Relaxed surfaces of V16N17 (P1)

Miller indices refer to the conventional cell with roughly a = 6.1 Å, b = 7.7 Å, c = 7.7 Å, alpha = 109.0°, beta = 90.7°, gamma = 119.5°. A slab's termination, or an adsorbate's site, needn't be the most stable one. Unless it was free, the lattice is the bulk crystal's, which may come from another functional.

A (1-22) slab (68 N and 64 V atoms, net moment 17 μB), relaxed in r2SCAN with the first 51 atoms held:
132
Lattice="8.9172 0 0 0.8654 10.6159 0 0 0 26.5138" pbc="T T F"
V 8.585 4.156 11.012
N 5.262 9.835 11.06
N 8.157 2.101 11.238
V 3.494 6.898 11.196
N 3.014 4.914 11.431
V 7.29 9.779 11.386
V 1.24 2.02 11.562
V 5.042 4.853 11.683
N 6.789 7.868 11.66
N 0.759 0.035 11.767
N 4.549 2.943 11.87
V 8.778 7.71 11.941
V 3.655 10.586 12.122
V 6.52 2.79 12.248
N 8.371 5.75 12.224
N 3.157 8.602 12.291
N 6.136 0.824 12.415
V 1.422 5.663 12.481
V 5.183 8.536 12.642
N 0.922 3.7 12.661
V 8.084 0.777 12.798
N 4.698 6.553 12.819
V 3.014 3.534 13.014
N 8.454 9.431 13.023
V 6.74 6.51 13.146
N 2.342 1.641 13.173
V 1.569 9.351 13.341
N 6.216 4.507 13.362
N 1.079 7.373 13.564
V 8.242 4.447 13.71
N 4.811 10.143 13.736
N 7.728 2.462 13.913
V 3.106 7.309 13.891
V 6.793 10.257 14.043
N 2.604 5.32 14.09
V 0.836 2.382 14.227
N 6.364 8.201 14.269
V 4.633 5.263 14.416
N 0.356 0.399 14.461
V 8.365 8.121 14.593
V 2.384 0.338 14.713
N 4.132 3.352 14.691
N 7.884 6.136 14.797
N 2.756 9.043 14.901
V 6.121 3.194 14.972
V 0.997 6.071 15.153
N 5.713 1.235 15.254
N 0.499 4.087 15.321
V 4.727 8.891 15.278
N 4.344 6.925 15.446
V 7.682 1.148 15.512
N 1.662 3.045 7.448
V 5.831 7.766 7.408
N 5.47 5.939 7.58
V 3.436 2.925 7.73
N 9.268 8.802 7.771
N 3.306 0.999 7.95
V 7.398 5.675 7.975
N 7.081 3.801 8.102
V 2.088 8.635 8.09
V 5.158 0.809 8.238
V 9.007 3.565 8.347
N 1.995 6.756 8.303
N 5.727 9.445 8.373
V 3.879 6.545 8.594
N 8.62 1.708 8.707
N 7.22 7.464 8.746
V 7.708 9.363 8.707
N 3.457 4.541 8.823
V 1.626 1.606 8.877
V 5.418 4.49 9.048
N 4.945 2.525 9.232
N 8.871 5.334 9.233
V 9.201 7.334 9.202
N 2.155 10.25 9.178
V 4.101 10.198 9.428
V 6.969 2.452 9.579
N 3.618 8.227 9.646
N 6.494 0.455 9.75
V 1.841 5.324 9.759
N 1.305 3.335 10.023
V 5.667 8.074 10.004
V 8.526 0.419 10.121
N 5.014 6.164 10.16
V 3.357 3.261 10.327
N 8.872 9.013 10.363
N 2.869 1.256 10.549
N 6.609 4.045 10.698
V 1.992 8.961 10.684
V 4.894 1.208 10.85
N 1.467 6.972 10.892
V 2.549 4.028 15.675
N 8.023 9.806 15.683
N 2.042 2.038 15.837
V 6.318 6.881 15.836
N 5.822 4.895 16.039
V 1.153 9.729 15.997
V 4.101 1.986 16.167
N 0.657 7.751 16.203
N 4.426 10.611 16.347
V 7.846 4.827 16.375
V 2.701 7.684 16.546
N 7.351 2.855 16.567
N 2.198 5.734 16.81
V 6.483 10.556 16.766
V 0.471 2.785 16.922
N 5.95 8.588 16.984
V 4.237 5.646 17.117
N 8.872 0.833 17.163
N 3.747 3.664 17.334
V 7.972 8.494 17.291
V 1.97 0.718 17.413
N 7.493 6.523 17.474
N 2.329 9.432 17.543
V 5.753 3.577 17.626
N 5.251 1.674 17.755
V 0.579 6.486 17.797
V 4.271 9.26 17.936
N 9.051 4.568 17.992
N 3.958 7.369 18.12
V 7.219 1.504 18.159
V 2.089 4.266 18.268
N 7.77 10.22 18.303
N 1.763 2.431 18.443
V 5.831 7.126 18.432
N 5.542 5.278 18.646
V 9.626 9.777 18.604
V 3.624 1.997 18.77
N 9.25 8.034 18.831
N 3.257 0.253 18.942
V 7.407 4.887 18.98
N 7.072 3.124 19.142

A (1-11) slab (51 N and 48 V atoms, net moment 10.5 μB), relaxed in r2SCAN with the first 40 atoms held:
99
Lattice="7.0437 0 0 2.269 8.6237 0 0 0 28.9663" pbc="T T F"
N 1.833 0.141 11.703
V 2.282 2.117 12.019
N 2.081 5.578 12.003
N 7.293 2.304 12.241
V 2.603 7.497 12.325
N 7.609 7.698 12.528
V 7.715 4.288 12.585
V 5.789 1.057 12.848
N 5.758 4.418 12.85
N 3.778 1.228 13.111
V 6.032 6.395 13.074
V 4.238 3.204 13.364
N 4.075 6.688 13.45
N 2.189 3.387 13.626
V 4.541 8.602 13.719
N 0.238 0.158 13.928
V 2.606 5.389 13.937
V 0.668 2.141 14.249
N 7.606 5.538 14.191
N 5.686 2.313 14.382
V 8.045 7.491 14.517
V 6.157 4.227 14.788
N 6.037 7.691 14.753
N 4.114 4.45 15.022
V 4.292 1.092 15.144
N 2.177 1.225 15.313
V 4.532 6.435 15.36
V 2.602 3.211 15.629
N 2.51 6.597 15.583
N 7.69 3.426 15.813
V 2.93 8.586 15.93
N 5.691 0.029 16.128
V 8.063 5.343 16.176
N 6.033 5.509 16.425
N 4.012 2.322 16.726
V 6.482 7.485 16.742
V 4.534 4.241 17.048
N 4.449 7.671 16.964
V 2.602 1.032 17.308
N 2.495 4.442 17.25
N 4.886 0.074 7.29
V 5.242 1.774 7.58
N 3.43 2.279 7.831
V 5.773 7.499 7.945
N 3.871 7.743 8.038
V 3.717 4.172 8.168
V 1.872 1.022 8.419
N 1.863 4.501 8.41
N 6.961 1.386 8.609
V 2.218 6.424 8.661
V 7.408 3.277 8.994
N 7.249 6.63 8.971
N 5.375 3.471 9.146
V 7.721 8.581 9.236
N 3.402 0.151 9.506
V 5.72 5.427 9.59
N 3.762 5.592 9.555
V 3.86 2.122 9.805
N 1.836 2.331 10.043
V 4.186 7.503 10.05
N 2.182 7.71 10.286
V 2.361 4.352 10.423
V 0.335 1.071 10.616
N 7.293 4.48 10.605
N 5.366 1.232 10.853
V 7.696 6.463 10.914
N 5.728 6.669 11.124
V 5.783 3.221 11.195
N 3.774 3.295 11.403
V 6.124 8.592 11.465
N 0.65 1.152 17.606
V 2.951 6.427 17.575
V 0.917 3.134 17.807
N 7.974 6.582 17.811
V 8.445 8.579 18.091
N 6.006 3.423 18.195
N 4.126 0.127 18.327
V 6.456 5.351 18.446
V 4.553 2.148 18.648
N 4.432 5.524 18.668
N 2.497 2.293 18.883
V 4.881 7.512 18.978
V 2.945 4.261 19.233
N 2.833 7.675 19.161
N 7.951 4.43 19.434
V 1.019 0.985 19.565
N 6.012 1.177 19.737
V 8.498 6.414 19.773
N 6.372 6.614 20.003
V 6.434 3.13 20.137
V 6.821 8.563 20.237
N 4.407 3.316 20.291
N 2.664 0.247 20.482
V 4.938 5.255 20.703
V 2.951 2.098 20.779
N 2.736 5.41 20.928
N 1.095 2.422 21.051
V 1.242 4.267 21.361
N 6.449 4.507 21.567

A (10-1) slab (51 N and 48 V atoms, net moment 11.1 μB), relaxed in r2SCAN with the first 40 atoms held:
99
Lattice="7.6845 0 0 2.1662 8.0038 0 0 0 28.8731" pbc="T T F"
V 8.402 6.992 11.716
N 2.62 7.743 11.685
N 6.683 3.202 11.944
N 5.043 6.629 12.227
V 3.137 5.872 12.264
V 7.114 1.313 12.528
N 1.352 2.058 12.505
V 5.523 4.637 12.774
N 7.46 5.492 12.765
V 1.864 0.169 13.114
N 3.72 0.863 13.121
N 2.226 4.368 13.331
V 8.006 3.618 13.353
V 6.44 7.032 13.647
N 8.351 7.823 13.589
V 2.799 2.464 13.933
N 4.64 3.274 13.957
V 8.856 5.929 14.213
N 3.088 6.68 14.159
N 7.076 2.128 14.42
V 5.153 1.37 14.457
N 5.521 5.548 14.679
V 3.634 4.771 14.792
V 7.59 0.262 15.018
N 1.81 1.016 14.985
N 7.893 4.439 15.167
V 6.05 3.676 15.286
N 6.41 7.861 15.524
V 4.522 7.099 15.567
N 2.759 3.238 15.758
V 0.846 2.655 15.878
N 8.801 6.838 16.017
V 6.973 5.978 16.083
N 5.141 2.167 16.349
V 3.238 1.415 16.38
N 3.685 5.63 16.609
V 5.657 0.295 16.929
N 7.564 1.053 16.891
V 4.116 3.74 17.192
N 6.039 4.485 17.169
N 1.848 0.648 7.426
V 4.581 6.996 7.949
N 6.384 7.411 7.98
V 1.022 2.104 8.154
N 2.689 3.054 8.222
V 7.083 5.737 8.547
N 8.841 6.388 8.532
V 3.362 1.201 8.688
N 5.165 1.92 8.807
N 3.694 5.482 8.909
V 1.805 4.602 9.011
V 5.755 0.054 9.229
N 7.611 0.877 9.283
V 4.19 3.524 9.439
N 6.115 4.31 9.487
V 2.615 6.941 9.799
N 4.554 7.718 9.796
N 8.514 3.142 10.014
V 6.604 2.369 10.093
N 6.984 6.579 10.345
V 5.069 5.821 10.364
N 3.216 2 10.503
V 1.361 1.26 10.625
V 7.52 4.664 10.915
N 1.74 5.428 10.871
N 5.757 0.806 11.08
V 3.844 0.222 11.213
N 4.131 4.397 11.33
V 2.316 3.542 11.412
V 2.528 7.072 17.442
N 4.452 7.923 17.45
V 6.553 2.599 17.772
N 8.409 3.283 17.775
V 5.005 6.053 18.018
N 6.896 6.805 17.984
V 1.269 1.46 18.332
N 3.187 2.245 18.251
V 7.475 4.916 18.568
N 1.636 5.711 18.601
V 3.7 0.367 18.894
N 5.605 1.094 18.858
N 4.074 4.558 19.028
V 2.154 3.811 19.112
V 8.286 7.195 19.404
N 2.491 7.943 19.474
N 6.515 3.453 19.635
V 4.616 2.694 19.695
V 3.037 6.077 19.939
N 4.853 6.817 19.938
V 7.07 1.583 20.168
N 1.237 2.333 20.273
V 5.538 5.034 20.444
N 7.356 5.736 20.423
V 1.909 0.484 20.72
N 3.587 1.309 20.704
V 8.018 4.027 20.932
N 2.142 4.644 20.962
V 2.953 2.999 21.499
N 4.589 3.732 21.471

A (-111) slab (51 N and 48 V atoms, net moment 12 μB), relaxed in r2SCAN with the first 37 atoms held:
99
Lattice="7.0437 0 0 -0.9134 9.6787 0 0 0 27.0339" pbc="T T F"
N 5.686 7.689 11.2
V 0.668 7.522 11.338
N 5.354 4.016 11.488
V 0.332 3.763 11.598
N 4.925 0.3 11.702
N 3.778 6.213 11.981
V 5.789 5.919 12.09
N 3.406 2.426 12.218
V 5.45 2.147 12.308
N 2.177 8.36 12.464
V 4.292 8.166 12.557
N 1.833 4.601 12.734
V 3.863 4.321 12.842
N 1.558 0.874 13.019
V 3.515 0.587 13.088
N 0.238 6.776 13.203
V 2.272 6.533 13.333
N -0.086 3 13.461
V 1.958 2.723 13.628
V 0.661 8.687 13.831
N 5.691 8.895 13.809
N 5.34 5.173 13.955
V 0.334 4.932 14.107
N 5.033 1.405 14.194
V 0.038 1.11 14.316
N 3.768 7.343 14.448
N 3.491 3.548 14.633
V 5.776 7.069 14.591
V 5.446 3.323 14.803
N 2.18 9.496 14.949
N 1.806 5.853 15.142
V 4.213 9.239 15.083
V 3.763 5.422 15.346
N 1.487 1.909 15.408
V 3.512 1.742 15.546
N 0.241 7.914 15.696
V 2.263 7.662 15.806
N 3.658 0.164 7.337
V 4.564 9.569 7.527
N 2.276 6.135 7.687
N 2.024 2.421 7.896
V 3.828 2.01 7.997
V 2.492 7.919 8.105
N 0.629 8.24 8.125
V 2.276 4.338 8.434
N 0.327 4.466 8.436
N 6.952 0.688 8.539
V 1.938 0.437 8.585
V 0.668 6.359 8.863
N 5.741 6.601 8.879
N 5.314 2.834 8.985
V 0.358 2.643 9.064
N 4.132 8.713 9.231
V 6.218 8.459 9.422
V 5.794 4.769 9.58
N 3.744 4.97 9.587
N 3.415 1.262 9.767
V 5.483 1.033 9.919
N 2.17 7.189 10.013
V 4.252 6.874 10.092
N 1.831 3.44 10.281
V 3.858 3.167 10.398
N 0.655 9.358 10.414
V 2.604 9.101 10.591
N 0.246 5.601 10.756
N -0.111 1.963 10.905
V 2.28 5.346 10.885
V 1.838 1.529 11.128
N -0.16 4.181 15.928
N 6.613 0.408 16.178
V 1.592 0.137 16.303
N 5.343 6.308 16.432
V 0.353 6.029 16.539
V 0.04 2.332 16.704
N 5.029 2.569 16.654
N 3.767 8.5 16.913
V 5.797 8.203 17.057
N 3.416 4.713 17.209
V 5.45 4.469 17.291
N 3.088 1.071 17.439
V 5.12 0.743 17.538
N 1.855 6.941 17.68
V 3.855 6.635 17.81
V 3.582 2.966 18.146
V 2.306 8.859 18.291
N 0.27 9.063 18.279
N 0.021 5.227 18.495
N 6.695 1.538 18.587
V 2.062 5.008 18.63
V 1.528 1.326 18.666
V 0.305 7.167 18.942
N 5.444 7.393 18.902
N 5.063 3.693 19.138
N 1.932 3.151 19.173
V -0.047 3.368 19.155
N 3.699 9.56 19.323
V 5.499 9.324 19.406
N 3.311 5.86 19.648
V 5.113 5.545 19.672

A (-112) slab (68 N and 64 V atoms, net moment 15.7 μB), relaxed in r2SCAN with the first 50 atoms held:
132
Lattice="7.0437 0 0 1.0172 14.2146 0 0 0 25.8552" pbc="T T F"
N 6.044 12.587 10.828
V 5.447 0.409 10.873
N 7.688 10.425 11.035
V 1.044 12.372 11.07
N 2.177 8.167 11.154
V 2.602 10.171 11.186
N 3.778 5.973 11.329
V 4.292 8.009 11.3
N 5.354 3.728 11.508
V 5.789 5.724 11.52
N 6.919 1.595 11.589
V 0.332 3.52 11.688
N 2.577 13.458 11.785
V 1.832 1.244 11.912
N 4.12 11.281 12.001
V 4.533 13.293 12.015
V 6.168 11.035 12.204
N 7.282 6.873 12.329
N 5.691 9.076 12.281
V 0.661 8.884 12.363
N 1.833 4.656 12.525
V 2.272 6.679 12.525
N 3.406 2.426 12.676
V 3.863 4.421 12.711
N 4.925 0.242 12.812
V 5.45 2.186 12.845
N 7.617 12.122 13.01
N 2.18 9.988 13.192
V 2.599 12.003 13.192
N 3.768 7.783 13.35
V 4.213 9.782 13.395
N 5.34 5.564 13.522
V 5.776 7.564 13.568
N 6.958 3.342 13.693
V 7.378 5.379 13.739
N 1.558 1.18 13.901
V 1.958 3.127 13.935
N 4.108 13.137 14.02
V 3.515 0.927 14.051
N 5.708 10.942 14.194
V 6.222 12.979 14.165
N 7.285 8.698 14.373
V 7.719 10.694 14.385
N 1.806 6.565 14.454
V 2.263 8.49 14.553
N 3.491 4.213 14.65
V 3.763 6.214 14.777
N 5.033 2.036 14.866
V 5.446 4.048 14.88
V 7.082 1.79 15.069
N 3.847 2.335 7.437
N 5.508 0.203 7.577
V 5.679 2.087 7.555
N 1.072 12.177 7.768
V 1.348 14.067 7.79
N 2.715 9.963 7.88
V 2.89 11.814 7.961
N 4.333 7.787 8.12
N 0.237 3.204 8.238
N 5.866 5.546 8.221
V 4.582 9.674 8.189
V 6.201 7.414 8.35
V 0.703 5.178 8.427
N 1.811 0.947 8.481
V 2.375 2.936 8.483
V 3.843 0.739 8.597
N 4.4 12.961 8.626
N 5.989 10.846 8.659
N 0.677 8.458 8.822
V 6.454 12.762 8.773
V 0.897 10.469 9.011
N 2.187 6.3 9.147
V 2.626 8.332 9.078
V 4.239 6.098 9.286
N 3.748 4.105 9.385
N 5.346 1.916 9.492
V 5.791 3.932 9.492
V 0.345 1.726 9.666
N 7.96 13.906 9.7
N 2.506 11.678 9.855
V 2.968 13.677 9.862
N 4.029 9.48 10.007
V 4.55 11.471 10.009
N 5.696 7.167 10.181
N 7.317 5.017 10.337
V 0.717 7.036 10.335
N 1.838 2.799 10.492
V 2.3 4.819 10.526
N 3.415 0.593 10.644
V 3.845 2.598 10.699
N 2.177 11.845 15.208
V 2.6 13.853 15.244
N 7.637 14.054 15.154
N 3.76 9.644 15.39
V 4.198 11.645 15.403
N 5.273 7.382 15.568
V 5.773 9.409 15.575
N 6.851 5.215 15.669
V 7.358 7.169 15.709
N 1.489 2.877 15.865
N 3.09 0.726 16.041
V 3.527 2.751 16.06
N 5.707 12.747 16.189
V 5.134 0.536 16.257
N 7.279 10.52 16.348
V 7.725 12.532 16.431
N 1.844 8.291 16.543
V 2.255 10.298 16.591
V 3.865 8.138 16.81
V 5.452 5.915 16.95
V 7.267 3.832 16.961
N 5.082 3.938 16.997
V 1.612 1.455 17.236
N 6.67 1.761 17.18
N 3.763 11.579 17.443
V 4.194 13.465 17.406
N 2.198 13.725 17.357
N 3.61 6.296 17.486
N 5.388 9.311 17.549
V 5.738 11.204 17.562
V 1.685 6.503 17.743
N 6.873 7.053 17.689
V 7.297 8.932 17.691
N 3.087 2.485 18.037
V 3.267 4.414 17.988
N 1.376 4.695 18.128
N 4.693 0.352 18.207
V 4.979 2.279 18.194
V 6.543 0.035 18.384
N 7.292 12.318 18.395
N 1.682 10.054 18.522
V 2.042 11.753 18.561

A (1-10) slab (34 N and 32 V atoms, net moment 10.2 μB), relaxed in r2SCAN with the first 25 atoms held:
66
Lattice="7.0437 0 0 -2.8441 7.1495 0 0 0 25.6891" pbc="T T F"
N 3.778 4.946 10.722
V 0.668 6.383 10.973
N -1.357 6.599 10.959
V 5.446 0.948 11.302
N 3.491 1.231 11.297
V 0.334 2.659 11.687
N 5.34 2.943 11.706
V 2.272 4.409 12.003
N 0.238 4.682 12.041
V 4.292 6.186 12.337
N 2.177 6.398 12.376
N -0.188 1.005 12.712
V 3.763 2.326 12.977
N 1.806 2.795 13.065
V -1.268 4.102 13.336
N 3.768 4.408 13.382
V 0.661 5.858 13.674
N -1.352 6.038 13.778
V 5.446 0.421 14.002
N 3.489 0.694 14.115
V 0.337 2.141 14.289
N 5.336 2.42 14.381
V 2.263 3.866 14.667
N 0.241 4.135 14.727
V 4.213 5.567 15.011
V 1.66 1.691 7.407
N -0.167 1.837 7.45
V 3.743 3.464 7.724
N 1.866 3.581 7.757
V -1.356 5.196 8.064
N 3.813 5.349 8.083
N 1.577 0.006 8.387
V 0.656 6.901 8.386
V 5.498 1.481 8.615
N 3.462 1.724 8.595
V 0.339 3.164 8.96
N 5.358 3.457 9.022
V 2.283 4.883 9.283
N 0.262 5.169 9.335
V 4.223 6.603 9.621
N 2.21 6.903 9.653
V 1.954 1.159 9.994
N -0.08 1.484 10.065
V 3.866 2.906 10.305
N 1.833 3.196 10.388
V -1.25 4.637 10.641
N 2.176 5.855 15.051
V 1.965 0.121 15.301
N -0.08 0.441 15.359
V 3.897 1.832 15.7
N 1.831 2.15 15.68
V -1.222 3.558 16.026
N 3.775 3.857 16.122
V 0.702 5.303 16.349
N -1.326 5.596 16.428
N 3.427 0.096 16.656
V 2.616 7.072 16.705
N 5.4 1.843 16.939
V 0.315 1.66 17.005
V 2.167 3.38 17.344
N 0.274 3.597 17.27
V 4.143 5.212 17.628
N 2.243 5.314 17.662
N -2.803 7.072 17.932
V -0.89 7.132 17.939
N 1.978 1.742 18.24

A (1-20) slab (51 N and 48 V atoms, net moment 13.8 μB), relaxed in r2SCAN with the first 36 atoms held:
99
Lattice="7.6944 0 0 2.6898 10.3059 0 0 0 25.2004" pbc="T T F"
N 4.705 9.523 10.685
N 5.889 3.778 10.898
V 3.966 4.569 10.922
N 9.826 8.287 11.125
V 7.974 9.13 11.154
N 3.451 2.641 11.325
V 1.558 3.396 11.341
N 7.409 7.192 11.525
V 5.532 7.954 11.566
V 6.852 2.105 11.726
N 1.089 1.508 11.781
N 4.985 6.009 11.97
V 3.039 6.754 12.005
N 6.197 0.27 12.238
V 4.366 1.045 12.222
N 2.544 4.826 12.284
V 8.374 5.604 12.41
N 6.529 9.404 12.599
V 4.641 10.186 12.593
N 7.83 3.655 12.802
V 5.947 4.401 12.849
N 4.094 8.222 13.012
V 9.856 8.984 13.012
N 5.393 2.481 13.229
V 3.46 3.35 13.32
N 9.324 7.113 13.395
V 7.469 7.815 13.473
N 2.966 1.326 13.663
V 1.068 2.067 13.699
N 6.952 5.87 13.869
V 5.037 6.615 13.937
N 0.517 0.127 14.064
V 6.305 0.879 14.121
N 4.619 4.672 14.303
N 8.492 9.232 14.515
V 6.569 10.023 14.539
N 5.937 8.47 7.357
V 4.311 9.229 7.387
N 7.341 2.821 7.469
V 5.594 3.461 7.595
N 10.002 9.984 7.613
V 9.463 8.135 7.842
N 4.765 1.705 7.913
N 3.531 7.552 7.856
V 2.974 2.34 8.038
N 8.783 6.313 8.139
V 6.949 6.994 8.195
V 8.017 1.347 8.288
N 2.154 0.529 8.358
N 6.237 5.155 8.522
V 4.447 5.907 8.635
V 5.763 0.236 8.717
N 3.878 4.002 8.852
V 1.995 4.743 8.985
N 7.97 8.585 9.162
V 6.03 9.262 9.214
N 1.511 2.806 9.393
V 7.292 3.526 9.413
N 5.51 7.325 9.66
N 6.765 1.581 9.792
V 3.579 8.15 9.782
V 4.864 2.355 9.857
N 3.053 6.157 10.064
V 8.833 6.909 10.084
N 4.324 0.423 10.253
V 2.4 1.155 10.306
N 8.291 4.981 10.454
V 6.398 5.724 10.503
N 2.061 3.452 14.717
V 7.876 4.286 14.768
N 6.067 8.096 14.92
V 4.149 8.859 14.949
N 7.333 2.354 15.13
V 5.443 3.12 15.181
V 9.438 7.583 15.325
N 3.673 6.94 15.373
N 4.9 1.142 15.549
V 2.957 1.918 15.616
V 6.939 6.503 15.844
N 8.768 5.693 15.873
N 5.14 10.267 15.926
V 0.59 0.755 16.089
N 6.47 4.523 16.234
V 4.609 5.329 16.315
N 2.755 9.084 16.426
V 8.573 9.846 16.507
N 4.054 3.296 16.645
V 2.169 4.156 16.565
N 8.033 7.903 16.802
V 6.132 8.797 16.846
N 1.521 2.353 16.947
V 7.452 2.989 17.004
N 5.488 6.942 17.208
V 3.69 7.51 17.176
N 6.732 1.24 17.388
V 4.923 1.634 17.456
N 3.001 5.701 17.591
V 8.956 6.371 17.623
N 7.075 10.237 17.743

A (11-2) slab (68 N and 64 V atoms, net moment 12 μB), relaxed in r2SCAN with the first 51 atoms held:
132
Lattice="8.2917 0 0 -0.4475 11.8978 0 0 0 26.0987" pbc="T T F"
V 3.11 0.694 10.902
N 4.339 3.952 10.855
V 0.228 3.159 11.03
N 1.427 6.314 11.133
V 5.585 5.498 11.191
N 6.802 8.722 11.28
V 2.678 7.932 11.36
V -0.269 10.344 11.548
N 3.925 11.16 11.537
N 1.453 1.636 11.644
N 6.892 4.056 11.735
V 5.555 0.843 11.772
V 2.784 3.236 11.932
N 3.9 6.395 11.99
V 8.047 5.633 12.053
N 0.993 8.815 12.137
V 5.136 8.018 12.22
N 6.35 11.208 12.302
V 2.221 10.444 12.387
N 3.846 1.631 12.486
V 8.034 0.918 12.582
N 0.985 4.107 12.663
N 6.358 6.499 12.844
V 2.21 5.726 12.938
N 3.455 8.904 13.003
V 7.589 8.156 13.096
N 0.523 11.305 13.179
V 4.681 10.526 13.253
V 2.212 1.011 13.426
N 6.397 1.716 13.374
V 7.479 3.417 13.552
N 3.365 4.247 13.575
N 0.523 6.613 13.696
V 4.67 5.768 13.81
N 5.899 9.026 13.763
V 1.788 8.233 13.938
N 2.987 11.388 14.041
V 7.145 10.572 14.099
N 0.518 1.898 14.188
V 4.686 1.109 14.268
N 5.933 4.337 14.445
V 1.738 3.52 14.456
N 3.013 6.71 14.552
N 0.16 9.13 14.643
V 7.115 5.917 14.68
V 4.344 8.31 14.84
N 5.46 11.469 14.898
N 3.001 1.991 15.045
V 1.316 10.707 14.961
V 7.144 1.194 15.128
N 0.066 4.385 15.21
N 5.53 1.151 7.45
V 1.433 0.293 7.61
N 2.63 3.566 7.593
V 6.635 2.55 7.665
V 3.728 4.962 7.823
N 8.023 5.956 7.753
N 5.124 8.362 7.922
V 0.815 7.356 8.009
N 2.21 10.849 8.066
N 8.166 1.295 8.19
V 6.21 9.756 8.183
V 4.03 0.378 8.323
N 5.289 3.751 8.372
V 1.108 2.856 8.479
N 2.372 6.157 8.546
V 6.503 5.273 8.65
N 7.747 8.57 8.73
V 3.581 7.672 8.815
V 0.634 10.098 9.017
N 4.82 10.889 8.994
N 2.339 1.338 9.059
V 6.467 0.553 9.168
N 7.73 3.724 9.21
V 3.571 2.974 9.297
N 4.818 6.139 9.389
V 0.655 5.351 9.483
N 1.911 8.539 9.526
V 6.028 7.742 9.646
N 7.254 10.949 9.744
V 3.101 10.158 9.822
V 0.633 0.669 10.027
N 4.795 1.438 9.964
N 1.9 3.83 10.12
V 6.025 3.087 10.179
V 3.121 5.452 10.333
N 7.255 6.238 10.28
V 0.2 7.86 10.517
N 4.34 8.62 10.452
N 1.427 11.019 10.628
V 5.569 10.251 10.702
N 7.249 1.537 10.793
V 4.215 3.632 15.309
N 5.399 6.714 15.393
V 1.31 6.003 15.489
N 2.544 9.175 15.558
N -0.38 11.569 15.726
V 3.782 10.81 15.834
N 5.447 2.078 15.882
V 1.317 1.34 16.018
V 6.696 3.709 16.148
N 2.539 4.484 16.081
N 7.974 6.786 16.283
V 3.784 6.143 16.382
V 0.763 8.505 16.466
N 4.912 9.338 16.509
N 2.071 11.704 16.641
N 7.874 2.198 16.676
V 6.23 10.881 16.732
V 3.818 1.428 16.87
N 4.95 4.601 17.015
N 1.982 7.03 17.041
V 0.861 3.75 17.063
V 6.284 6.183 17.173
V 3.328 8.567 17.341
N 7.451 9.482 17.267
N 4.532 11.797 17.42
N 2.147 2.316 17.482
V 0.346 10.94 17.557
V 6.384 1.389 17.67
N 7.463 4.634 17.75
N 4.627 7.199 17.848
V 3.239 3.811 17.89
V 0.502 6.152 18.018
V 6.168 8.371 18.093
N 1.741 9.576 18.072
N 7.551 0.036 18.176
V 2.946 10.967 18.272
N 4.744 2.441 18.449
N 1.734 4.764 18.504
V 5.851 3.877 18.614
N 7.256 7.131 18.741

A (2-10) slab (68 N and 64 V atoms, net moment 17.1 μB), relaxed in r2SCAN with the first 48 atoms held:
132
Lattice="7.6944 0 0 -2.5736 12.4287 0 0 0 26.4185" pbc="T T F"
V 4.779 1.196 11.01
N 4.533 6.206 11.159
V -2.224 11.826 11.221
N 0.049 4.4 11.315
V 1.128 10.016 11.383
N 3.365 2.616 11.481
V 4.469 8.195 11.51
N 6.634 0.786 11.584
V 0.108 6.424 11.73
V 3.374 4.703 11.834
N -0.278 11.432 11.854
N 3.034 9.6 12.011
V 6.766 2.705 12.145
N -1.338 7.819 12.196
V 2.347 1.017 12.283
V 3.111 11.619 12.422
N 5.307 4.201 12.548
N 1.959 5.988 12.452
V -1.298 9.815 12.6
N 1.003 2.462 12.693
V 1.989 7.975 12.764
N 4.263 0.595 12.9
V 5.36 6.211 12.958
N 4.975 11.13 13.04
V 0.982 4.409 13.139
V 4.28 2.622 13.311
N 0.625 9.409 13.28
N 3.922 7.603 13.429
N -0.458 5.803 13.604
V 0.683 11.416 13.686
N 2.88 4.016 13.768
V 3.989 9.61 13.829
N 6.11 2.258 13.996
V -0.398 7.808 14.01
N 1.929 0.389 14.158
V 2.867 6.009 14.22
N 2.566 11.012 14.315
V 6.219 4.199 14.382
V 1.865 2.378 14.51
N -1.812 9.228 14.48
N 1.457 7.398 14.584
V 5.198 0.607 14.73
V -1.803 11.315 14.834
N 4.812 5.615 14.854
N 0.431 3.783 15.011
V 1.588 9.317 15.144
N 3.753 2.002 15.196
V 4.864 7.629 15.283
V 4.405 1.937 7.43
N 0.625 8.664 7.396
N 3.913 6.86 7.606
N 3.041 3.218 7.728
N -0.511 5.101 7.714
V 0.805 10.399 7.756
V 4.041 8.67 7.9
N 6.131 1.5 7.978
V -0.272 7.009 8.016
N -0.566 11.858 8.075
V 3.02 5.242 8.222
N 2.678 10.181 8.301
V 6.345 3.567 8.394
V 1.937 1.673 8.518
N 5.906 8.425 8.515
N 1.492 6.526 8.662
V 2.761 12.249 8.741
V -1.672 10.532 8.925
N 4.888 4.773 8.969
N 0.489 2.962 9.067
N 3.841 1.173 9.161
V 1.667 8.451 9.187
V 4.953 6.808 9.263
V 0.558 5.026 9.374
N 4.604 11.792 9.418
V 3.874 3.216 9.608
N 0.235 9.996 9.582
V 7.17 1.401 9.742
N 3.584 8.261 9.718
N -0.821 6.424 9.915
V 0.259 12.019 9.925
N 2.474 4.522 10.037
V 3.582 10.223 10.132
N 5.805 2.796 10.299
V -0.831 8.432 10.32
N 1.41 0.988 10.419
N 2.158 11.618 10.597
V 5.847 4.801 10.698
V 1.46 3.011 10.82
N 5.489 9.829 10.79
N 1.018 8.077 11.008
N 7.046 0.178 15.449
V 0.482 5.786 15.439
N 0.15 10.8 15.545
V 3.795 3.98 15.611
V 7.084 2.158 15.768
N 3.46 8.989 15.757
N -0.925 7.208 15.913
V 2.759 0.369 15.962
N 2.392 5.383 16.082
V 3.488 11.026 16.15
N 5.705 3.592 16.269
V -0.885 9.218 16.319
N 1.321 1.773 16.417
V 2.425 7.359 16.58
N 2.072 12.411 16.566
V 5.765 5.577 16.671
V 1.376 3.741 16.843
N 5.4 10.622 16.761
N 0.984 8.813 16.943
V 4.674 1.956 17.071
V 0.294 0.195 17.214
N 4.33 7.018 17.211
N -0.051 5.18 17.313
V 1.122 10.741 17.338
N 3.239 3.363 17.431
V 4.382 9.029 17.548
N 6.542 1.586 17.59
V 0.059 7.21 17.72
N -0.383 12.17 17.798
V 3.399 5.276 17.886
N 2.912 10.481 17.995
V 6.702 3.513 18.073
V 2.41 1.73 18.305
N -1.463 8.658 18.297
N 1.869 6.588 18.379
V 3.089 12.392 18.423
N 5.28 5.021 18.573
V -1.458 10.717 18.569
N 4.165 1.222 18.806
N 0.861 3.233 18.765
V 5.493 6.87 18.876
V 0.92 5.127 19.022
N 4.891 11.887 18.995
